Relaxed structures from a DFT study of CoCl adsorbed on Al/Co-terminated CoAl(110)

They can include metastable forms and reference structures, such as a clean host or a free molecule. Learned potentials proposed many of the starting structures, and made any amorphous part.

A slab (Al32ClCo33, net moment 3.7 μB), relaxed in rev-vdW-DF2 with the first 32 atoms held:
66
Lattice="9.8332 0 0 -3.2777 9.2708 0 0 0 22.5" pbc="T T F"
Al 0 0 6
Co 2.458 0 6
Al 4.917 0 6
Co 7.375 0 6
Co -0.819 2.318 6
Al 1.639 2.318 6
Co 4.097 2.318 6
Al 6.555 2.318 6
Al -1.639 4.635 6
Co 0.819 4.635 6
Al 3.278 4.635 6
Co 5.736 4.635 6
Co -2.458 6.953 6
Al 0 6.953 6
Co 2.458 6.953 6
Al 4.917 6.953 6
Co 0.819 1.159 8.007
Al 3.278 1.159 8.007
Co 5.736 1.159 8.007
Al 8.194 1.159 8.007
Al 0 3.477 8.007
Co 2.458 3.477 8.007
Al 4.917 3.477 8.007
Co 7.375 3.477 8.007
Co -0.819 5.794 8.007
Al 1.639 5.794 8.007
Co 4.097 5.794 8.007
Al 6.555 5.794 8.007
Al -1.639 8.112 8.007
Co 0.819 8.112 8.007
Al 3.278 8.112 8.007
Co 5.736 8.112 8.007
Al 0 0 10.017
Co 7.368 0.006 10.013
Al 1.639 2.318 10.01
Co 4.105 2.313 10.013
Al 6.555 2.318 10.019
Co 9.005 2.323 10.014
Al -1.631 4.646 10.001
Co 0.818 4.637 9.998
Al 3.277 4.636 10.017
Co 5.743 4.629 10.014
Co -2.457 6.952 9.998
Al 0 6.953 10.018
Co 2.456 6.954 9.998
Al 4.916 6.953 10.01
Co -0.818 9.27 9.998
Al 1.631 9.26 10.001
Co 0.831 1.161 11.932
Co 2.446 3.475 11.932
Co -0.825 5.787 11.936
Co 4.095 5.806 11.932
Co 0.824 8.12 11.936
Co 5.738 8.1 11.932
Co 5.731 1.152 11.985
Co 7.379 3.483 11.985
Al 1.638 5.795 12.14
Al -1.638 8.112 12.14
Al 8.236 1.13 12.173
Al 3.27 1.165 12.152
Al 0.008 3.471 12.152
Al 4.875 3.506 12.173
Al 6.547 5.8 12.152
Al 3.286 8.107 12.152
Co 6.555 2.317 13.724
Cl 6.549 2.31 15.81

A slab (Al32ClCo33, net moment 3.7 μB), relaxed in rev-vdW-DF2 with the first 32 atoms held:
66
Lattice="9.8332 0 0 -3.2777 9.2708 0 0 0 22.5" pbc="T T F"
Al 0 0 6
Co 2.458 0 6
Al 4.917 0 6
Co 7.375 0 6
Co -0.819 2.318 6
Al 1.639 2.318 6
Co 4.097 2.318 6
Al 6.555 2.318 6
Al -1.639 4.635 6
Co 0.819 4.635 6
Al 3.278 4.635 6
Co 5.736 4.635 6
Co -2.458 6.953 6
Al 0 6.953 6
Co 2.458 6.953 6
Al 4.917 6.953 6
Co 0.819 1.159 8.007
Al 3.278 1.159 8.007
Co 5.736 1.159 8.007
Al 8.194 1.159 8.007
Al 0 3.477 8.007
Co 2.458 3.477 8.007
Al 4.917 3.477 8.007
Co 7.375 3.477 8.007
Co -0.819 5.794 8.007
Al 1.639 5.794 8.007
Co 4.097 5.794 8.007
Al 6.555 5.794 8.007
Al -1.639 8.112 8.007
Co 0.819 8.112 8.007
Al 3.278 8.112 8.007
Co 5.736 8.112 8.007
Al 0.007 0.01 10
Co 2.457 0.002 9.998
Al 4.916 0 10.017
Co -0.818 2.317 9.998
Al 1.639 2.318 10.016
Co 4.095 2.318 9.998
Al 6.555 2.318 10.009
Al -1.639 4.635 10.017
Co 0.821 4.634 9.998
Al 3.27 4.625 10
Co 5.729 4.641 10.013
Co 2.466 6.948 10.013
Al 0 6.953 10.009
Al 4.917 6.953 10.017
Co 7.367 6.958 10.013
Co 4.104 9.265 10.013
Co 0.815 1.153 11.934
Co 5.735 1.173 11.931
Co 2.462 3.482 11.934
Co 7.376 3.462 11.931
Co -0.806 5.798 11.931
Co 0.806 8.108 11.931
Co 4.094 5.79 11.982
Co 5.738 8.116 11.982
Al 3.277 1.159 12.139
Al 0 3.476 12.139
Al 8.186 1.164 12.152
Al 4.925 3.472 12.152
Al 1.631 5.801 12.153
Al 6.599 5.764 12.173
Al -1.632 8.106 12.153
Al 3.235 8.143 12.173
Co 4.918 6.951 13.725
Cl 4.913 6.955 15.812

A slab (Al32ClCo33, net moment 3.4 μB), relaxed in rev-vdW-DF2 with the first 32 atoms held:
66
Lattice="9.8332 0 0 -3.2777 9.2708 0 0 0 22.5" pbc="T T F"
Al 0 0 6
Co 2.458 0 6
Al 4.917 0 6
Co 7.375 0 6
Co -0.819 2.318 6
Al 1.639 2.318 6
Co 4.097 2.318 6
Al 6.555 2.318 6
Al -1.639 4.635 6
Co 0.819 4.635 6
Al 3.278 4.635 6
Co 5.736 4.635 6
Co -2.458 6.953 6
Al 0 6.953 6
Co 2.458 6.953 6
Al 4.917 6.953 6
Co 0.819 1.159 8.007
Al 3.278 1.159 8.007
Co 5.736 1.159 8.007
Al 8.194 1.159 8.007
Al 0 3.477 8.007
Co 2.458 3.477 8.007
Al 4.917 3.477 8.007
Co 7.375 3.477 8.007
Co -0.819 5.794 8.007
Al 1.639 5.794 8.007
Co 4.097 5.794 8.007
Al 6.555 5.794 8.007
Al -1.639 8.112 8.007
Co 0.819 8.112 8.007
Al 3.278 8.112 8.007
Co 5.736 8.112 8.007
Al 0.007 -0.001 10.015
Co 7.384 0.019 9.977
Co -0.816 2.315 9.986
Al 1.642 2.311 10.015
Co 4.098 2.321 10.002
Al 6.558 2.337 10
Co 0.805 4.62 9.977
Al 3.275 4.635 10.031
Co 5.717 4.649 10.003
Al 8.178 4.627 10
Co 2.447 6.961 9.998
Al 4.916 6.955 10.031
Co 7.372 6.951 10.002
Co -0.795 9.253 10.023
Al 4.915 0.001 10.053
Al -0.002 6.954 10.053
Co 0.839 1.145 11.934
Co 5.763 1.251 11.923
Co 2.454 3.445 11.949
Co 7.357 3.489 11.937
Co -0.897 5.739 11.923
Co 5.765 8.126 11.949
Al 1.543 5.687 12.01
Co 4.035 5.838 12.043
Al 3.347 8.238 12.009
Al 3.289 1.164 12.119
Al 8.224 1.194 12.14
Al -0.023 3.437 12.14
Al -1.64 8.099 12.119
Co 0.853 8.088 12.121
Al 4.904 3.525 12.166
Al 6.506 5.79 12.166
Co 2.705 6.779 13.691
Cl 1.016 7.974 14.47

A slab (Al32ClCo33, net moment 3.3 μB), relaxed in rev-vdW-DF2 with the first 32 atoms held:
66
Lattice="9.8332 0 0 -3.2777 9.2708 0 0 0 22.5" pbc="T T F"
Al 0 0 6
Co 2.458 0 6
Al 4.917 0 6
Co 7.375 0 6
Co -0.819 2.318 6
Al 1.639 2.318 6
Co 4.097 2.318 6
Al 6.555 2.318 6
Al -1.639 4.635 6
Co 0.819 4.635 6
Al 3.278 4.635 6
Co 5.736 4.635 6
Co -2.458 6.953 6
Al 0 6.953 6
Co 2.458 6.953 6
Al 4.917 6.953 6
Co 0.819 1.159 8.007
Al 3.278 1.159 8.007
Co 5.736 1.159 8.007
Al 8.194 1.159 8.007
Al 0 3.477 8.007
Co 2.458 3.477 8.007
Al 4.917 3.477 8.007
Co 7.375 3.477 8.007
Co -0.819 5.794 8.007
Al 1.639 5.794 8.007
Co 4.097 5.794 8.007
Al 6.555 5.794 8.007
Al -1.639 8.112 8.007
Co 0.819 8.112 8.007
Al 3.278 8.112 8.007
Co 5.736 8.112 8.007
Al 6.533 2.286 9.947
Al 0.001 0.005 10.019
Co 2.465 0.005 9.991
Al 4.922 0.007 10.02
Al 1.634 2.322 10.001
Co 4.091 2.322 9.999
Co 8.995 2.326 10.014
Al 3.282 4.638 10.018
Co 5.75 4.621 10.014
Co 0.795 4.652 10.03
Co -2.434 6.936 10.03
Al 0.008 6.965 10.012
Co 2.461 6.961 9.991
Al 4.922 6.95 10.001
Co 4.103 9.267 9.998
Al -1.637 4.638 10.086
Co 0.844 1.185 11.932
Co 5.764 1.199 11.933
Co 2.437 3.464 11.928
Co 4.114 5.826 11.932
Co 0.832 8.13 11.924
Co 5.731 8.087 11.928
Co 7.25 3.299 11.961
Al 3.305 1.171 12.145
Al -0.007 3.448 12.125
Al 1.723 5.786 12.095
Al 6.531 5.779 12.125
Co -0.717 5.939 12.111
Al 3.28 8.142 12.145
Al -1.675 8.189 12.095
Al 8.243 1.109 12.182
Al 4.854 3.506 12.182
Co 8.062 4.447 13.608
Cl -0.571 6.143 14.453
